Cd2TaAlB8 (P6/mmm)

This crystal was derived from Mg2TaAlB8 (P6/mmm; itself a constructed crystal) by replacing Mg by Cd.

Method
The geometry is from r2SCAN (our DFT code, 500 eV cutoff) under symmetry constraints. Values from the hybrid HSE06 (our DFT code), PBEsol (our DFT code) and MS0 (VASP) follow a separate relaxation.

Computing times, on virtual CPUs of a shared AMD EPYC server
Method | k-points | One run
r2SCAN (our DFT code) | 13×13×3 | 28 s on 1 CPU
r2SCAN (VASP) | 13×13×3 | not given
PBEsol (our DFT code) | 13×13×3 | 15 s on 1 CPU
r2SCAN+SOC (our DFT code) | 13×13×3 | 61 s on 1 CPU
MS0 (VASP) | 13×13×3 | not given
HSE06 (our DFT code) | 12×12×3 | 26 s on 6 CPUs
One run is the wall time to compute the 12-atom cell from scratch, at fixed geometry with those k-points, plus any analysis of its bands, orbitals and charges, which differs between methods.

A machine-learned potential finds that this structure, once disturbed, distorts and gains at least 49 meV per atom. Relaxed with r2SCAN (VASP) in place of r2SCAN (our DFT code), this cell has proportions that differ by 4%, so its geometry is uncertain. HSE06 tends to make a metal's bands too wide and its moments too large, so a GGA is often nearer to measurement. MS0 is the first meta-GGA “made simple”. The density of states is a broadened average over interpolated bands, and can be 20% or more from the value at the Fermi level itself.

Structure
data_Cd2TaAlB8
_symmetry_space_group_name_H-M 'P6/mmm'
_symmetry_Int_Tables_number 191
_cell_length_a 3.057
_cell_length_b 3.057
_cell_length_c 15.03
_cell_angle_alpha 90
_cell_angle_beta 90
_cell_angle_gamma 120
loop_
_atom_site_label
_atom_site_fract_x
_atom_site_fract_y
_atom_site_fract_z
B1 0.3333 0.6667 0.1106
B2 0.3333 0.6667 0.3978
Cd1 0 0 0.2592
Al1 0 0 0.5
Ta1 0 0 0

Properties
Property | r2SCAN | HSE06 | PBEsol | MS0
Formation energy (eV/atom) | 0.017 | 0.019 | 0.017 | 0.046
Volume per atom (Å³) | 10.13 | 10.04 | 9.96 | 10.39
Density of states within 0.4 eV of E_F (states/eV per atom) | 0.18 | 0.13 | 0.18 | 0.18
Highest phonon at Γ (cm⁻¹) | n/a | 944 | 908 | n/a

It has no band gap in r2SCAN. It has none in HSE06 either. In VASP, r2SCAN gives a volume per atom of 10.43 Å³. The machine-learned potential SevenNet-l3i5 has no result, as it relaxes the crystal to another structure.

Stability
At 0 K, PBEsol finds it unstable, with imaginary vibration at the zone centre (down to 64i cm⁻¹).